Relaxed structures: Fm-3m Cu(110) on F-43m BAs(110)

11 cells of Cu(110) on 6 of BAs(110), with [3-3-2] along [1-1-1]; the film is strained by −1.1% and −1.1% in the plane and +1.1% along its normal. The learned potential PET-MAD placed the film on the substrate, for up to three pairs of terminations. DFT then relaxed up to 6 Å on each side of the interface, with the rest of the substrate held and the rest of the film rigid, and the same atoms of each slab alone.

The interface (As84B84Cu110), relaxed in r2SCAN+rVV10:
278
Lattice="6.7606 4.7805 0 -6.7606 9.5609 0 0 0 50.4" pbc="T T F"
As -0.004 1.116 7.63
As -3.384 5.897 7.63
As -0.004 5.897 7.63
As 3.377 5.897 7.63
As -3.384 10.677 7.63
As -0.004 10.677 7.63
B 1.687 2.119 8.156
B -1.693 6.899 8.156
B 1.687 6.899 8.156
B 5.068 6.899 8.156
B -1.693 11.68 8.156
B 1.687 11.68 8.156
As -1.69 3.611 9.471
As 1.69 3.611 9.471
As 5.07 3.611 9.471
B -0.001 4.776 9.456
B 3.379 4.776 9.456
As -5.071 8.392 9.471
As -1.69 8.392 9.471
As 1.69 8.392 9.471
B -3.381 9.556 9.456
B -0.001 9.556 9.456
B 3.379 9.556 9.456
B -0.001 14.337 9.456
As 0.003 1.188 11.157
B 1.693 2.383 11.174
As -3.378 5.969 11.157
As 0.003 5.969 11.157
As 3.383 5.969 11.157
B -1.688 7.164 11.174
B 1.693 7.164 11.174
B 5.073 7.164 11.174
As -3.378 10.749 11.157
As 0.003 10.749 11.157
B -1.688 11.944 11.174
B 1.693 11.944 11.174
B 0 0 12.849
As -1.69 3.585 12.849
As 1.69 3.585 12.849
As 5.07 3.585 12.849
B -3.38 4.78 12.849
B 0 4.781 12.849
B 3.38 4.78 12.849
As -5.07 8.366 12.849
As -1.69 8.366 12.849
As 1.69 8.366 12.849
B -3.38 9.561 12.849
B 0 9.561 12.849
As 0 1.195 14.539
B -1.69 2.39 14.539
B 1.69 2.39 14.539
As -3.38 5.976 14.539
As 0 5.976 14.539
As 3.38 5.976 14.539
B -5.07 7.171 14.539
B -1.69 7.171 14.539
B 1.69 7.171 14.539
As -3.38 10.756 14.539
As 0 10.756 14.539
B -1.69 11.951 14.539
B 0 0 16.23
As -1.69 3.585 16.23
As 1.69 3.585 16.23
As 5.07 3.585 16.23
B -3.38 4.78 16.23
B 0 4.781 16.23
B 3.38 4.78 16.23
As -5.07 8.366 16.23
As -1.69 8.366 16.23
As 1.69 8.366 16.23
B -3.38 9.561 16.23
B 0 9.561 16.23
As 0 1.195 17.92
B -1.69 2.39 17.92
B 1.69 2.39 17.92
As -3.38 5.976 17.92
As 0 5.976 17.92
As 3.38 5.976 17.92
B -5.07 7.171 17.92
B -1.69 7.171 17.92
B 1.69 7.171 17.92
As -3.38 10.756 17.92
As 0 10.756 17.92
B -1.69 11.951 17.92
B 0 0 19.61
As -1.69 3.585 19.61
As 1.69 3.585 19.61
As 5.07 3.585 19.61
B -3.38 4.78 19.61
B 0 4.781 19.61
B 3.38 4.78 19.61
As -5.07 8.366 19.61
As -1.69 8.366 19.61
As 1.69 8.366 19.61
B -3.38 9.561 19.61
B 0 9.561 19.61
As 0 1.195 21.3
B -1.69 2.39 21.3
B 1.69 2.39 21.3
As -3.38 5.976 21.3
As 0 5.976 21.3
As 3.38 5.976 21.3
B -5.07 7.171 21.3
B -1.69 7.171 21.3
B 1.69 7.171 21.3
As -3.38 10.756 21.3
As 0 10.756 21.3
B -1.69 11.951 21.3
B 0 0 22.99
As -1.69 3.585 22.99
As 1.69 3.585 22.99
As 5.07 3.585 22.99
B -3.38 4.78 22.99
B 0 4.781 22.99
B 3.38 4.78 22.99
As -5.07 8.366 22.99
As -1.69 8.366 22.99
As 1.69 8.366 22.99
B -3.38 9.561 22.99
B 0 9.561 22.99
As 0 1.195 24.68
B -1.69 2.39 24.68
B 1.69 2.39 24.68
As -3.38 5.976 24.68
As 0 5.976 24.68
As 3.38 5.976 24.68
B -5.07 7.171 24.68
B -1.69 7.171 24.68
B 1.69 7.171 24.68
As -3.38 10.756 24.68
As 0 10.756 24.68
B -1.69 11.951 24.68
As 1.696 8.369 26.347
As -1.683 3.589 26.361
As 1.69 3.604 26.36
As 5.071 3.593 26.378
B -3.375 4.772 26.372
B -0.009 4.78 26.359
B 3.388 4.788 26.371
As -5.061 8.37 26.357
As -1.698 8.358 26.369
B -0.005 9.546 26.355
B -6.757 9.559 26.383
B -3.377 9.563 26.379
B -1.655 2.401 28.037
B 1.688 2.392 28.01
B -1.71 7.14 28.042
B 1.696 7.135 27.977
As -0.006 10.766 28.031
B -1.695 11.934 28.047
B 1.696 11.894 27.976
As 0.017 1.215 28.08
As -3.386 5.93 28.113
As 0.006 5.979 28.051
As 3.417 6.004 28.062
As -3.402 10.782 28.078
B 3.438 4.736 29.641
As 1.584 8.3 29.638
B -0.021 9.546 29.643
As 1.762 3.583 29.702
B 0.091 4.824 29.717
As -5.052 8.297 29.662
As -1.752 8.451 29.664
B -6.695 9.542 29.722
B -3.461 9.59 29.75
As -1.665 3.583 29.753
B 3.344 9.463 29.805
As -1.585 13.109 29.787
Cu 1.046 6.367 31.323
Cu -5.178 9.906 31.41
Cu -1.357 1.964 31.496
Cu 2.855 2.373 31.465
Cu -3.227 5.895 31.491
Cu -0.714 10.157 31.489
Cu 0.455 12.284 31.512
Cu -0.082 4.174 31.622
Cu 4.053 4.676 31.591
Cu 2.436 8.518 31.73
Cu -1.975 7.939 31.833
Cu 6.31 4.794 32.729
Cu -2.984 10.018 32.685
Cu -1.713 12.171 32.676
Cu 0.764 2.181 32.811
Cu 2.003 4.374 32.832
Cu 3.231 6.53 32.825
Cu -4.208 7.851 32.809
Cu 1.378 10.45 32.822
Cu -2.229 3.922 32.86
Cu -0.982 6.063 32.851
Cu 0.225 8.26 32.857
Cu 2.938 2.404 34.031
Cu -3.202 5.9 34.028
Cu -5.078 9.795 34.047
Cu -0.814 10.226 34.009
Cu 0.415 12.405 34.048
Cu -1.357 1.952 34.062
Cu -0.108 4.119 34.122
Cu 4.185 4.559 34.059
Cu 1.119 6.32 34.08
Cu 2.35 8.494 34.14
Cu -2.001 8.057 34.15
Cu 6.311 4.79 35.336
Cu -4.167 7.839 35.335
Cu -2.927 10.016 35.321
Cu 1.377 10.453 35.33
Cu -1.69 12.174 35.316
Cu 0.802 2.177 35.352
Cu -2.272 3.929 35.361
Cu 2.037 4.365 35.356
Cu -1.058 6.092 35.357
Cu 3.262 6.53 35.358
Cu 0.163 8.275 35.356
Cu -1.356 1.968 36.609
Cu 2.941 2.401 36.601
Cu -0.129 4.141 36.622
Cu 4.172 4.575 36.612
Cu -3.22 5.889 36.592
Cu 1.094 6.319 36.605
Cu -1.995 8.06 36.628
Cu 2.319 8.494 36.621
Cu -5.059 9.79 36.6
Cu -0.766 10.23 36.587
Cu 0.462 12.399 36.599
Cu 0.783 2.188 37.88
Cu -2.29 3.927 37.88
Cu 2.012 4.361 37.88
Cu 6.314 4.796 37.88
Cu -1.061 6.1 37.88
Cu 3.241 6.534 37.88
Cu -4.134 7.838 37.88
Cu 0.168 8.273 37.88
Cu -2.905 10.011 37.88
Cu 1.397 10.446 37.88
Cu -1.676 12.184 37.88
Cu -1.369 1.971 39.13
Cu 2.934 2.406 39.13
Cu -0.139 4.144 39.13
Cu 4.163 4.579 39.13
Cu -3.212 5.882 39.13
Cu 1.09 6.317 39.13
Cu -1.983 8.055 39.13
Cu 2.319 8.49 39.13
Cu -5.056 9.794 39.13
Cu -0.754 10.228 39.13
Cu 0.475 12.401 39.13
Cu 0.784 2.192 40.381
Cu -2.289 3.93 40.381
Cu 2.013 4.365 40.381
Cu 6.316 4.799 40.381
Cu -1.06 6.103 40.381
Cu 3.243 6.538 40.381
Cu -4.133 7.841 40.381
Cu 0.17 8.276 40.381
Cu -2.903 10.014 40.381
Cu 1.399 10.449 40.381
Cu -1.674 12.187 40.381
Cu -1.369 1.972 41.679
Cu 2.933 2.406 41.679
Cu -0.14 4.145 41.679
Cu 4.162 4.579 41.679
Cu -3.213 5.883 41.679
Cu 1.089 6.317 41.679
Cu -1.984 8.056 41.679
Cu 2.319 8.491 41.679
Cu -5.057 9.794 41.679
Cu -0.754 10.229 41.679
Cu 0.475 12.402 41.679
Cu 0.781 2.188 42.837
Cu -2.292 3.927 42.837
Cu 2.01 4.361 42.837
Cu 6.312 4.796 42.837
Cu -1.063 6.099 42.837
Cu 3.239 6.534 42.837
Cu -4.136 7.838 42.837
Cu 0.166 8.273 42.837
Cu -2.907 10.011 42.837
Cu 1.395 10.445 42.837
Cu -1.678 12.184 42.837

The strained slab of Fm-3m Cu(110) alone (Cu110), relaxed in r2SCAN+rVV10:
110
Lattice="6.7606 4.7805 0 -6.7606 9.5609 0 0 0 25.6" pbc="T T F"
Cu -1.362 1.982 7.171
Cu 2.937 2.419 7.171
Cu -0.131 4.154 7.171
Cu 4.167 4.591 7.17
Cu -3.202 5.893 7.171
Cu 1.099 6.328 7.171
Cu -1.971 8.065 7.169
Cu 2.328 8.501 7.171
Cu -5.051 9.806 7.171
Cu -0.743 10.238 7.171
Cu 0.484 12.412 7.171
Cu 0.788 2.199 8.327
Cu -2.282 3.938 8.326
Cu 2.018 4.373 8.328
Cu 6.319 4.806 8.324
Cu -1.052 6.111 8.326
Cu 3.249 6.546 8.327
Cu -4.124 7.85 8.322
Cu 0.178 8.284 8.326
Cu -2.897 10.022 8.321
Cu 1.407 10.457 8.325
Cu -1.67 12.195 8.321
Cu -1.361 1.983 9.644
Cu 2.942 2.416 9.642
Cu -0.132 4.156 9.644
Cu 4.171 4.589 9.643
Cu -3.204 5.894 9.644
Cu 1.098 6.329 9.645
Cu -1.976 8.068 9.641
Cu 2.328 8.502 9.643
Cu -5.048 9.804 9.642
Cu -0.746 10.241 9.642
Cu 0.483 12.413 9.641
Cu 0.791 2.199 10.894
Cu -2.283 3.938 10.894
Cu 2.02 4.372 10.894
Cu 6.323 4.807 10.893
Cu -1.054 6.112 10.894
Cu 3.249 6.545 10.894
Cu -4.127 7.849 10.892
Cu 0.175 8.284 10.893
Cu -2.897 10.022 10.892
Cu 1.404 10.457 10.893
Cu -1.667 12.195 10.892
Cu -1.36 1.982 12.164
Cu 2.942 2.416 12.163
Cu -0.131 4.155 12.164
Cu 4.172 4.589 12.164
Cu -3.205 5.893 12.164
Cu 1.098 6.328 12.164
Cu -1.976 8.066 12.163
Cu 2.327 8.501 12.164
Cu -5.048 9.804 12.163
Cu -0.747 10.239 12.164
Cu 0.483 12.412 12.163
Cu 0.79 2.199 13.431
Cu -2.283 3.937 13.431
Cu 2.02 4.372 13.431
Cu 6.322 4.806 13.431
Cu -1.053 6.11 13.431
Cu 3.249 6.545 13.431
Cu -4.126 7.849 13.431
Cu 0.176 8.283 13.431
Cu -2.897 10.021 13.431
Cu 1.405 10.456 13.431
Cu -1.668 12.194 13.431
Cu -1.361 1.982 14.682
Cu 2.942 2.416 14.682
Cu -0.132 4.155 14.682
Cu 4.171 4.589 14.682
Cu -3.205 5.893 14.682
Cu 1.098 6.327 14.682
Cu -1.975 8.066 14.682
Cu 2.327 8.501 14.682
Cu -5.048 9.804 14.682
Cu -0.746 10.239 14.682
Cu 0.483 12.412 14.682
Cu 0.792 2.202 15.932
Cu -2.281 3.941 15.932
Cu 2.021 4.375 15.932
Cu 6.323 4.81 15.932
Cu -1.052 6.114 15.932
Cu 3.25 6.548 15.932
Cu -4.125 7.852 15.932
Cu 0.177 8.287 15.932
Cu -2.896 10.025 15.932
Cu 1.407 10.459 15.932
Cu -1.666 12.198 15.932
Cu -1.361 1.982 17.23
Cu 2.941 2.417 17.23
Cu -0.132 4.155 17.23
Cu 4.17 4.59 17.23
Cu -3.205 5.893 17.23
Cu 1.097 6.328 17.23
Cu -1.976 8.066 17.23
Cu 2.327 8.501 17.23
Cu -5.049 9.805 17.23
Cu -0.746 10.239 17.23
Cu 0.483 12.412 17.23
Cu 0.789 2.199 18.388
Cu -2.284 3.937 18.388
Cu 2.018 4.372 18.388
Cu 6.32 4.806 18.388
Cu -1.055 6.11 18.388
Cu 3.247 6.545 18.388
Cu -4.128 7.848 18.388
Cu 0.174 8.283 18.388
Cu -2.899 10.021 18.388
Cu 1.403 10.456 18.388
Cu -1.67 12.194 18.388
